Relaxed structures from a DFT study of C at the Σ5 (210)[001] symmetric tilt grain boundary in fcc Ir

They can include metastable forms and reference structures, such as a clean host or a free molecule. Learned potentials proposed many of the starting structures, and made any amorphous part.

A periodic cell (CIr150), relaxed in r2SCAN with the first 25 atoms held:
151
Lattice="9.6125 4.2988 0 0 8.5976 0 0 0 26.6006" pbc="T T T"
Ir 0 0.479 1.174
Ir 1.923 4.778 1.174
Ir 5.767 4.778 1.174
Ir 3.845 9.077 1.174
Ir 7.69 9.077 1.174
Ir 0 3.017 1.84
Ir 3.845 3.017 1.84
Ir 1.923 7.316 1.84
Ir 5.767 7.316 1.84
Ir 7.69 11.615 1.84
Ir 0 2.996 24.702
Ir 3.845 2.996 24.702
Ir 1.923 7.295 24.702
Ir 5.767 7.295 24.702
Ir 7.69 11.594 24.702
Ir 0 0.45 25.368
Ir 1.923 4.749 25.368
Ir 5.767 4.749 25.368
Ir 3.845 9.048 25.368
Ir 7.69 9.048 25.368
Ir 1.922 2.208 26.577
Ir 0 6.507 26.577
Ir 3.845 6.507 26.577
Ir 7.69 6.507 26.577
Ir 5.767 10.806 26.577
Ir 1.922 1.299 2.744
Ir 0 5.6 2.74
Ir 3.845 5.6 2.74
Ir 7.689 5.598 2.743
Ir 5.768 9.897 2.743
Ir 1.923 3.856 3.636
Ir 5.768 3.856 3.638
Ir -0.001 8.156 3.638
Ir 3.845 8.156 3.638
Ir 7.69 8.155 3.638
Ir 0 2.155 4.446
Ir 3.845 2.156 4.446
Ir 1.922 6.457 4.441
Ir 5.766 6.455 4.446
Ir 7.69 10.754 4.445
Ir 3.845 4.731 5.313
Ir 7.688 4.731 5.317
Ir 1.922 9.028 5.318
Ir 5.768 9.029 5.317
Ir 9.61 9.03 5.313
Ir 1.922 3.015 6.205
Ir 5.767 3.014 6.216
Ir -0.001 7.313 6.219
Ir 3.845 7.313 6.219
Ir 7.691 7.314 6.217
Ir -0.001 1.305 6.999
Ir 1.922 5.61 6.986
Ir 5.769 5.606 6.999
Ir 3.845 9.902 6.999
Ir 7.689 9.905 6.999
Ir 0.005 3.892 7.888
Ir 3.841 3.892 7.887
Ir 7.694 3.888 7.902
Ir 1.922 8.185 7.901
Ir 5.764 8.187 7.902
Ir 1.922 2.166 8.759
Ir 0 6.462 8.77
Ir 3.844 6.463 8.771
Ir 7.689 6.457 8.767
Ir 5.768 10.756 8.767
Ir 0.008 0.463 9.594
Ir 1.922 4.757 9.564
Ir 5.769 4.759 9.583
Ir 3.836 9.06 9.594
Ir 7.688 9.057 9.583
Ir 3.858 3.037 10.435
Ir 9.599 7.335 10.435
Ir 1.922 7.311 10.487
Ir 5.773 7.31 10.468
Ir 7.684 11.608 10.467
Ir 1.922 1.26 11.364
Ir 3.856 5.589 11.378
Ir 7.686 5.583 11.38
Ir 5.771 9.881 11.38
Ir 9.601 9.888 11.378
Ir 1.922 3.904 12.039
Ir 5.769 3.831 12.056
Ir 3.869 8.108 12.067
Ir 7.687 8.13 12.057
Ir 9.587 12.406 12.067
C 1.923 2.099 13.276
Ir 3.967 2.102 13.268
Ir 1.922 6.361 13.273
Ir 5.772 6.364 13.272
Ir 9.491 6.399 13.268
Ir 7.686 10.664 13.272
Ir 5.772 3.812 14.483
Ir 1.924 3.885 14.497
Ir 3.869 8.088 14.472
Ir 7.687 8.111 14.483
Ir 9.591 12.386 14.473
Ir 1.922 1.243 15.178
Ir 3.857 5.573 15.164
Ir 7.687 5.568 15.161
Ir 5.771 9.866 15.16
Ir 9.602 9.871 15.164
Ir 3.859 3.02 16.105
Ir 1.923 7.294 16.053
Ir 5.773 7.293 16.072
Ir 9.599 7.318 16.105
Ir 7.686 11.592 16.071
Ir 0.008 0.442 16.944
Ir 3.837 9.04 16.944
Ir 1.923 4.735 16.974
Ir 5.77 4.739 16.955
Ir 7.688 9.037 16.955
Ir 1.923 2.145 17.781
Ir 0.001 6.441 17.77
Ir 3.845 6.441 17.77
Ir 7.69 6.437 17.774
Ir 5.768 10.736 17.773
Ir 7.694 3.868 18.639
Ir 1.923 8.165 18.64
Ir 5.765 8.166 18.639
Ir 0.005 3.872 18.653
Ir 3.842 3.872 18.653
Ir -0.001 1.282 19.54
Ir 5.769 5.583 19.54
Ir 3.845 9.88 19.54
Ir 7.689 9.883 19.54
Ir 1.922 5.588 19.553
Ir 1.923 2.992 20.334
Ir 5.768 2.991 20.323
Ir 0.001 7.29 20.32
Ir 3.847 7.29 20.32
Ir 7.691 7.291 20.322
Ir 3.846 4.708 21.227
Ir 7.688 4.707 21.223
Ir 1.922 9.004 21.222
Ir 5.768 9.006 21.223
Ir 9.611 9.007 21.227
Ir 0 2.132 22.095
Ir 3.846 2.132 22.095
Ir 1.923 6.433 22.099
Ir 5.767 6.431 22.095
Ir 7.691 10.73 22.095
Ir 1.923 3.831 22.903
Ir 5.768 3.832 22.902
Ir 0 8.131 22.901
Ir 3.846 8.131 22.901
Ir 7.69 8.13 22.902
Ir 1.922 1.276 23.795
Ir 0 5.577 23.799
Ir 3.845 5.576 23.799
Ir 7.689 5.574 23.796
Ir 5.768 9.873 23.796

A periodic cell (CIr150), relaxed in r2SCAN with the first 25 atoms held:
151
Lattice="9.6125 4.2988 0 0 8.5976 0 0 0 26.6006" pbc="T T T"
Ir 0 0.479 1.174
Ir 1.923 4.778 1.174
Ir 5.767 4.778 1.174
Ir 3.845 9.077 1.174
Ir 7.69 9.077 1.174
Ir 0 3.017 1.84
Ir 3.845 3.017 1.84
Ir 1.923 7.316 1.84
Ir 5.767 7.316 1.84
Ir 7.69 11.615 1.84
Ir 0 2.996 24.702
Ir 3.845 2.996 24.702
Ir 1.923 7.295 24.702
Ir 5.767 7.295 24.702
Ir 7.69 11.594 24.702
Ir 0 0.45 25.368
Ir 1.923 4.749 25.368
Ir 5.767 4.749 25.368
Ir 3.845 9.048 25.368
Ir 7.69 9.048 25.368
Ir 1.922 2.208 26.577
Ir 0 6.507 26.577
Ir 3.845 6.507 26.577
Ir 7.69 6.507 26.577
Ir 5.767 10.806 26.577
Ir 1.922 1.299 2.745
Ir 0 5.599 2.743
Ir 3.845 5.598 2.744
Ir 7.69 5.599 2.745
Ir 5.767 9.898 2.744
Ir 1.922 3.855 3.642
Ir 5.767 3.857 3.64
Ir 3.845 8.156 3.639
Ir 7.688 8.156 3.639
Ir 9.611 12.455 3.64
Ir 3.845 2.155 4.449
Ir 1.922 6.456 4.445
Ir 5.767 6.455 4.448
Ir 9.61 6.454 4.446
Ir 7.689 10.754 4.446
Ir 3.846 4.73 5.32
Ir 7.689 4.729 5.32
Ir 1.922 9.029 5.322
Ir 5.767 9.03 5.319
Ir 9.609 9.031 5.316
Ir 1.92 3.017 6.21
Ir 5.769 3.015 6.223
Ir 0 7.314 6.223
Ir 3.844 7.312 6.22
Ir 7.688 7.313 6.223
Ir 0.002 1.307 7.008
Ir 1.92 5.604 6.994
Ir 5.768 5.605 7.001
Ir 3.842 9.905 7.004
Ir 7.688 9.905 6.999
Ir 0.002 3.887 7.897
Ir 3.846 3.888 7.906
Ir 7.692 3.886 7.907
Ir 1.922 8.189 7.906
Ir 5.762 8.186 7.902
Ir 1.918 2.162 8.776
Ir 0.001 6.458 8.774
Ir 3.842 6.461 8.771
Ir 7.695 6.461 8.775
Ir 5.756 10.755 8.77
Ir -0.001 0.459 9.593
Ir 1.924 4.762 9.573
Ir 5.764 4.758 9.586
Ir 3.832 9.06 9.593
Ir 7.687 9.059 9.578
Ir 0 3.031 10.477
Ir 3.829 3.015 10.481
Ir 1.937 7.305 10.473
Ir 5.772 7.322 10.459
Ir 7.679 11.613 10.47
Ir 3.865 5.596 11.387
Ir 7.678 5.596 11.366
Ir 5.758 9.902 11.387
Ir 9.606 9.871 11.365
Ir 1.948 1.273 11.488
Ir 7.646 8.167 12.046
Ir 9.589 12.374 12.044
Ir 5.769 3.841 12.06
Ir 1.945 3.892 12.051
Ir 3.874 8.116 12.067
C 1.016 0.879 13.273
Ir 3.92 2.12 13.274
Ir 1.953 6.342 13.275
Ir 5.781 6.381 13.273
Ir 9.573 6.834 13.261
Ir 7.706 10.722 13.269
Ir 5.773 3.822 14.48
Ir 1.951 3.874 14.487
Ir 3.876 8.097 14.473
Ir 7.653 8.15 14.493
Ir 9.596 12.355 14.496
Ir 1.952 1.257 15.058
Ir 3.868 5.581 15.156
Ir 7.684 5.581 15.173
Ir 5.763 9.886 15.152
Ir 9.611 9.854 15.178
Ir 0.004 3.012 16.061
Ir 3.832 2.998 16.059
Ir 1.94 7.287 16.068
Ir 5.776 7.305 16.078
Ir 7.684 11.596 16.069
Ir 0.002 0.44 16.945
Ir 3.837 9.04 16.946
Ir 1.927 4.741 16.965
Ir 5.768 4.737 16.952
Ir 7.689 9.039 16.96
Ir 1.921 2.141 17.765
Ir 0.004 6.436 17.767
Ir 3.846 6.44 17.769
Ir 7.698 6.441 17.764
Ir 5.76 10.735 17.77
Ir 0.005 3.867 18.644
Ir 3.849 3.868 18.634
Ir 7.695 3.867 18.634
Ir 1.925 8.169 18.635
Ir 5.765 8.166 18.639
Ir 0.004 1.285 19.531
Ir 1.923 5.582 19.544
Ir 5.77 5.583 19.538
Ir 3.843 9.883 19.535
Ir 7.69 9.883 19.541
Ir 1.923 2.993 20.33
Ir 5.771 2.992 20.316
Ir 0.003 7.291 20.317
Ir 3.847 7.289 20.319
Ir 7.691 7.29 20.315
Ir 3.848 4.707 21.221
Ir 7.691 4.706 21.22
Ir 1.923 9.006 21.219
Ir 5.768 9.007 21.221
Ir 9.611 9.008 21.223
Ir 3.847 2.132 22.092
Ir 1.924 6.432 22.095
Ir 5.769 6.431 22.093
Ir 9.611 6.43 22.094
Ir 7.69 10.73 22.095
Ir 1.923 3.831 22.897
Ir 5.768 3.832 22.9
Ir 0 8.131 22.899
Ir 3.846 8.131 22.9
Ir 7.69 8.131 22.9
Ir 1.923 1.276 23.795
Ir 0 5.575 23.796
Ir 3.845 5.575 23.795
Ir 7.69 5.575 23.794
Ir 5.768 9.874 23.796

A periodic cell (CIr150), relaxed in r2SCAN with the first 25 atoms held:
151
Lattice="9.6125 4.2988 0 0 8.5976 0 0 0 26.6006" pbc="T T T"
Ir 0 0.479 1.174
Ir 1.923 4.778 1.174
Ir 5.767 4.778 1.174
Ir 3.845 9.077 1.174
Ir 7.69 9.077 1.174
Ir 0 3.017 1.84
Ir 3.845 3.017 1.84
Ir 1.923 7.316 1.84
Ir 5.767 7.316 1.84
Ir 7.69 11.615 1.84
Ir 0 2.996 24.702
Ir 3.845 2.996 24.702
Ir 1.923 7.295 24.702
Ir 5.767 7.295 24.702
Ir 7.69 11.594 24.702
Ir 0 0.45 25.368
Ir 1.923 4.749 25.368
Ir 5.767 4.749 25.368
Ir 3.845 9.048 25.368
Ir 7.69 9.048 25.368
Ir 1.922 2.208 26.577
Ir 0 6.507 26.577
Ir 3.845 6.507 26.577
Ir 7.69 6.507 26.577
Ir 5.767 10.806 26.577
Ir 1.922 1.3 2.743
Ir 0 5.6 2.741
Ir 3.845 5.601 2.74
Ir 7.69 5.6 2.741
Ir 5.768 9.898 2.743
Ir 1.924 3.857 3.634
Ir 5.767 3.857 3.634
Ir 0 8.158 3.637
Ir 3.845 8.156 3.639
Ir 7.69 8.158 3.638
Ir 3.845 2.157 4.444
Ir 1.922 6.457 4.442
Ir 5.768 6.456 4.442
Ir 9.611 6.457 4.446
Ir 7.691 10.756 4.446
Ir 0.002 4.734 5.312
Ir 3.844 4.735 5.311
Ir 7.687 4.734 5.312
Ir 1.92 9.03 5.318
Ir 5.768 9.03 5.318
Ir 1.92 3.019 6.21
Ir 5.77 3.018 6.21
Ir -0.001 7.318 6.216
Ir 3.845 7.32 6.217
Ir 7.691 7.318 6.216
Ir 0 1.313 6.999
Ir 1.923 5.613 6.994
Ir 5.767 5.612 6.994
Ir 3.845 9.907 6.99
Ir 7.691 9.91 6.999
Ir 3.845 3.91 7.871
Ir 7.697 3.893 7.9
Ir 1.923 8.188 7.899
Ir 5.768 8.188 7.899
Ir 9.607 8.192 7.9
Ir 1.91 2.168 8.757
Ir 0.006 6.471 8.768
Ir 3.845 6.462 8.776
Ir 7.684 6.471 8.767
Ir 5.78 10.765 8.757
Ir 0.005 0.467 9.586
Ir 1.906 4.776 9.561
Ir 5.784 4.776 9.561
Ir 3.845 9.06 9.586
Ir 7.685 9.065 9.586
Ir 3.845 2.973 10.358
Ir 1.933 7.319 10.489
Ir 5.757 7.32 10.489
Ir 9.605 7.314 10.458
Ir 7.697 11.613 10.459
Ir 1.895 1.275 11.377
Ir 7.695 5.609 11.385
Ir 3.845 5.656 11.431
Ir 5.795 9.872 11.377
Ir 9.607 9.908 11.384
Ir 1.823 3.857 12.096
Ir 5.866 3.857 12.096
Ir 7.702 8.143 12.066
Ir 3.845 8.204 12.091
Ir 9.601 12.441 12.067
C 3.845 3.757 12.184
Ir 0.002 2.099 13.259
Ir 1.891 6.41 13.341
Ir 5.801 6.41 13.343
Ir 7.689 10.696 13.258
Ir 3.847 2.146 13.418
Ir 1.891 3.821 14.525
Ir 5.801 3.821 14.525
Ir 0.002 8.12 14.483
Ir 3.847 8.087 14.489
Ir 7.691 8.119 14.483
Ir 1.917 1.273 15.163
Ir 3.846 5.564 15.176
Ir 7.708 5.582 15.161
Ir 5.775 9.87 15.163
Ir 9.597 9.881 15.16
Ir 3.846 3.003 16.07
Ir 1.92 7.294 16.062
Ir 5.772 7.294 16.062
Ir 9.603 7.304 16.086
Ir 7.702 11.602 16.086
Ir 0.005 0.438 16.958
Ir 1.924 4.741 16.971
Ir 5.768 4.74 16.971
Ir 3.846 9.034 16.952
Ir 7.686 9.035 16.958
Ir 1.925 2.138 17.772
Ir 0.001 6.436 17.772
Ir 3.846 6.439 17.776
Ir 7.69 6.436 17.773
Ir 5.766 10.735 17.771
Ir 0.001 3.865 18.648
Ir 3.846 3.868 18.65
Ir 7.691 3.865 18.648
Ir 1.925 8.163 18.643
Ir 5.767 8.163 18.643
Ir 0.002 1.281 19.541
Ir 1.924 5.581 19.548
Ir 5.766 5.581 19.548
Ir 3.845 9.877 19.539
Ir 7.688 9.879 19.542
Ir 1.925 2.989 20.322
Ir 5.767 2.989 20.322
Ir 0.003 7.288 20.323
Ir 3.846 7.288 20.323
Ir 7.69 7.288 20.323
Ir 0 4.706 21.224
Ir 3.845 4.708 21.232
Ir 7.69 4.706 21.224
Ir 1.922 9.005 21.225
Ir 5.767 9.005 21.225
Ir 0 2.131 22.096
Ir 3.846 2.131 22.095
Ir 1.922 6.431 22.099
Ir 5.769 6.431 22.099
Ir 7.691 10.729 22.096
Ir 1.922 3.831 22.902
Ir 5.769 3.831 22.902
Ir 0 8.13 22.902
Ir 3.845 8.131 22.901
Ir 7.691 8.13 22.902
Ir 1.922 1.276 23.796
Ir 0 5.576 23.799
Ir 3.845 5.576 23.798
Ir 7.69 5.576 23.799
Ir 5.767 9.874 23.796

A periodic cell (CIr150), relaxed in r2SCAN with the first 25 atoms held:
151
Lattice="9.6125 4.2988 0 0 8.5976 0 0 0 26.6006" pbc="T T T"
Ir 0 0.479 1.174
Ir 1.923 4.778 1.174
Ir 5.767 4.778 1.174
Ir 3.845 9.077 1.174
Ir 7.69 9.077 1.174
Ir 0 3.017 1.84
Ir 3.845 3.017 1.84
Ir 1.923 7.316 1.84
Ir 5.767 7.316 1.84
Ir 7.69 11.615 1.84
Ir 0 2.996 24.702
Ir 3.845 2.996 24.702
Ir 1.923 7.295 24.702
Ir 5.767 7.295 24.702
Ir 7.69 11.594 24.702
Ir 0 0.45 25.368
Ir 1.923 4.749 25.368
Ir 5.767 4.749 25.368
Ir 3.845 9.048 25.368
Ir 7.69 9.048 25.368
Ir 1.922 2.208 26.577
Ir 0 6.507 26.577
Ir 3.845 6.507 26.577
Ir 7.69 6.507 26.577
Ir 5.767 10.806 26.577
Ir 1.922 1.299 2.742
Ir 0 5.598 2.741
Ir 3.845 5.599 2.741
Ir 7.69 5.598 2.741
Ir 5.767 9.896 2.743
Ir 1.921 3.855 3.637
Ir 5.769 3.854 3.637
Ir -0.001 8.154 3.638
Ir 3.844 8.154 3.638
Ir 7.69 8.154 3.637
Ir 3.845 2.154 4.446
Ir 1.921 6.453 4.442
Ir 5.768 6.453 4.442
Ir 9.611 6.452 4.445
Ir 7.69 10.751 4.445
Ir 3.844 4.729 5.308
Ir 7.689 4.727 5.316
Ir 1.921 9.027 5.315
Ir 5.766 9.026 5.314
Ir 9.611 9.026 5.317
Ir 1.924 3.009 6.216
Ir 5.765 3.01 6.217
Ir 0.001 7.308 6.216
Ir 3.845 7.309 6.216
Ir 7.688 7.309 6.216
Ir 0.001 1.301 6.997
Ir 1.923 5.6 6.991
Ir 5.765 5.601 6.991
Ir 3.844 9.897 7
Ir 7.687 9.899 6.997
Ir 0 3.882 7.893
Ir 3.845 3.885 7.89
Ir 7.689 3.882 7.892
Ir 1.924 8.18 7.898
Ir 5.766 8.18 7.897
Ir 1.924 2.155 8.768
Ir 0 6.454 8.768
Ir 3.845 6.457 8.763
Ir 7.689 6.454 8.768
Ir 5.765 10.753 8.769
Ir 0.003 0.455 9.579
Ir 1.922 4.757 9.567
Ir 5.767 4.757 9.566
Ir 3.844 9.051 9.585
Ir 7.685 9.052 9.58
Ir 3.844 3.017 10.47
Ir 1.919 7.307 10.477
Ir 5.77 7.307 10.477
Ir 9.601 7.317 10.454
Ir 7.7 11.616 10.454
Ir 1.915 1.285 11.376
Ir 3.844 5.576 11.364
Ir 7.706 5.593 11.38
Ir 5.773 9.883 11.377
Ir 9.595 9.892 11.381
Ir 1.889 3.837 12.015
Ir 5.799 3.837 12.015
Ir 3.844 8.102 12.05
Ir 0.001 8.135 12.056
Ir 7.688 8.135 12.056
Ir 3.844 2.151 13.116
Ir 1.89 6.412 13.198
Ir 5.798 6.412 13.197
Ir 0.001 2.092 13.282
Ir 7.69 10.689 13.285
C 3.845 3.748 14.361
Ir 1.824 3.837 14.444
Ir 5.867 3.837 14.443
Ir 3.845 8.185 14.449
Ir 7.701 8.123 14.474
Ir 9.602 12.421 14.474
Ir 3.845 5.642 15.111
Ir 1.894 1.259 15.166
Ir 7.694 5.592 15.156
Ir 5.795 9.856 15.166
Ir 9.608 9.891 15.156
Ir 1.934 7.303 16.051
Ir 5.757 7.303 16.052
Ir 9.605 7.296 16.082
Ir 7.697 11.595 16.081
Ir 3.845 2.954 16.183
Ir 0.004 0.447 16.952
Ir 1.905 4.755 16.977
Ir 5.784 4.756 16.977
Ir 3.845 9.04 16.952
Ir 7.686 9.044 16.953
Ir 1.909 2.146 17.784
Ir 0.005 6.45 17.773
Ir 3.845 6.441 17.765
Ir 7.684 6.45 17.774
Ir 5.78 10.744 17.783
Ir 7.696 3.873 18.641
Ir 1.923 8.167 18.641
Ir 5.768 8.167 18.642
Ir 9.607 8.172 18.641
Ir 3.845 3.89 18.669
Ir -0.001 1.29 19.54
Ir 1.922 5.59 19.546
Ir 5.766 5.59 19.546
Ir 3.844 9.885 19.549
Ir 7.69 9.887 19.541
Ir 1.92 2.995 20.329
Ir 5.771 2.995 20.33
Ir 0 7.295 20.323
Ir 3.846 7.297 20.323
Ir 7.691 7.295 20.323
Ir 0.001 4.711 21.228
Ir 3.844 4.711 21.23
Ir 7.687 4.71 21.228
Ir 1.92 9.006 21.222
Ir 5.768 9.006 21.222
Ir -0.001 2.134 22.095
Ir 3.845 2.133 22.097
Ir 1.922 6.433 22.099
Ir 5.769 6.432 22.099
Ir 7.691 10.732 22.095
Ir 1.924 3.832 22.906
Ir 5.767 3.831 22.906
Ir 0 8.133 22.902
Ir 3.845 8.131 22.901
Ir 7.69 8.133 22.902
Ir 1.922 1.276 23.797
Ir -0.001 5.577 23.798
Ir 3.845 5.577 23.799
Ir 7.69 5.577 23.798
Ir 5.767 9.874 23.796

A periodic cell (CIr150), relaxed in r2SCAN with the first 25 atoms held:
151
Lattice="9.6125 4.2988 0 0 8.5976 0 0 0 26.6006" pbc="T T T"
Ir 0 0.479 1.174
Ir 1.923 4.778 1.174
Ir 5.767 4.778 1.174
Ir 3.845 9.077 1.174
Ir 7.69 9.077 1.174
Ir 0 3.017 1.84
Ir 3.845 3.017 1.84
Ir 1.923 7.316 1.84
Ir 5.767 7.316 1.84
Ir 7.69 11.615 1.84
Ir 0 2.996 24.702
Ir 3.845 2.996 24.702
Ir 1.923 7.295 24.702
Ir 5.767 7.295 24.702
Ir 7.69 11.594 24.702
Ir 0 0.45 25.368
Ir 1.923 4.749 25.368
Ir 5.767 4.749 25.368
Ir 3.845 9.048 25.368
Ir 7.69 9.048 25.368
Ir 1.922 2.208 26.577
Ir 0 6.507 26.577
Ir 3.845 6.507 26.577
Ir 7.69 6.507 26.577
Ir 5.767 10.806 26.577
Ir 1.923 1.301 2.742
Ir 0 5.601 2.741
Ir 3.845 5.602 2.739
Ir 7.689 5.601 2.741
Ir 5.766 9.899 2.742
Ir 1.922 3.858 3.635
Ir 5.767 3.858 3.635
Ir 3.845 8.158 3.637
Ir 7.69 8.159 3.637
Ir 9.611 12.458 3.637
Ir -0.001 2.159 4.443
Ir 3.845 2.157 4.443
Ir 1.921 6.459 4.442
Ir 5.768 6.459 4.442
Ir 7.69 10.756 4.443
Ir 3.844 4.741 5.307
Ir 7.689 4.737 5.314
Ir 1.919 9.034 5.315
Ir 5.768 9.034 5.315
Ir 9.61 9.036 5.314
Ir 1.924 3.023 6.205
Ir 5.765 3.023 6.205
Ir 0 7.323 6.219
Ir 3.844 7.319 6.216
Ir 7.688 7.322 6.218
Ir 1.919 5.615 6.987
Ir 5.769 5.615 6.987
Ir 9.611 5.616 6.998
Ir 3.844 9.911 6.998
Ir 7.69 9.914 6.998
Ir 3.844 3.907 7.867
Ir 7.691 3.904 7.897
Ir 1.921 8.193 7.904
Ir 5.768 8.193 7.903
Ir 9.61 8.202 7.897
Ir 1.905 2.183 8.74
Ir 5.784 10.781 8.74
Ir 3.844 6.473 8.772
Ir 7.689 6.471 8.767
Ir 9.611 10.769 8.767
Ir 3.844 9.037 9.547
Ir 0.001 0.468 9.587
Ir 1.922 4.766 9.572
Ir 5.765 4.766 9.572
Ir 7.686 9.065 9.586
Ir 3.843 3.108 10.428
Ir -0.001 3.035 10.465
Ir 1.896 7.298 10.476
Ir 5.792 7.298 10.477
Ir 7.687 11.632 10.465
Ir 1.81 1.315 11.421
Ir 3.843 5.583 11.377
Ir 7.702 5.604 11.396
Ir 5.877 9.913 11.42
Ir 9.597 9.903 11.396
C 3.844 10.009 11.545
Ir 1.885 3.9 12.08
Ir 5.802 3.9 12.08
Ir 3.843 8.052 12.118
Ir 7.701 8.136 12.074
Ir 9.598 12.434 12.074
Ir 1.926 6.385 13.279
Ir 5.761 6.385 13.279
Ir 9.583 6.379 13.319
Ir 7.717 10.678 13.32
Ir 3.845 2.094 13.441
Ir 1.933 3.795 14.491
Ir 5.757 3.794 14.491
Ir 0 8.096 14.487
Ir 3.845 8.091 14.522
Ir 7.69 8.096 14.487
Ir 1.914 1.263 15.188
Ir 0.01 5.56 15.158
Ir 3.845 5.56 15.166
Ir 7.68 5.56 15.158
Ir 5.775 9.861 15.188
Ir 3.845 3.003 16.107
Ir 1.917 7.283 16.077
Ir 5.772 7.283 16.077
Ir 9.609 7.284 16.067
Ir 7.692 11.583 16.067
Ir 1.924 4.723 16.96
Ir 5.765 4.723 16.96
Ir 9.61 4.723 16.959
Ir 3.845 9.025 16.971
Ir 7.692 9.021 16.959
Ir 1.919 2.129 17.78
Ir 3.844 6.426 17.774
Ir 7.691 6.425 17.771
Ir 5.77 10.726 17.78
Ir 9.61 10.723 17.771
Ir 0.002 3.855 18.645
Ir 7.688 3.856 18.645
Ir 1.922 8.155 18.647
Ir 5.768 8.154 18.646
Ir 3.845 3.861 18.667
Ir 1.919 5.573 19.544
Ir 5.769 5.573 19.544
Ir 9.611 5.571 19.544
Ir 3.844 9.872 19.55
Ir 7.69 9.87 19.544
Ir 1.921 2.982 20.328
Ir 5.769 2.982 20.328
Ir 3.845 7.28 20.324
Ir 7.692 7.28 20.323
Ir 9.611 11.579 20.323
Ir -0.001 4.701 21.227
Ir 3.844 4.702 21.229
Ir 7.689 4.701 21.227
Ir 1.921 8.998 21.225
Ir 5.767 8.998 21.225
Ir 0 2.127 22.097
Ir 3.845 2.128 22.099
Ir 1.922 6.426 22.097
Ir 5.768 6.426 22.097
Ir 7.69 10.724 22.097
Ir 1.922 3.828 22.905
Ir 5.767 3.828 22.905
Ir 0 8.126 22.902
Ir 3.845 8.127 22.902
Ir 7.69 8.126 22.902
Ir 1.922 1.274 23.798
Ir 0 5.573 23.798
Ir 3.845 5.574 23.798
Ir 7.689 5.573 23.798
Ir 5.768 9.871 23.798
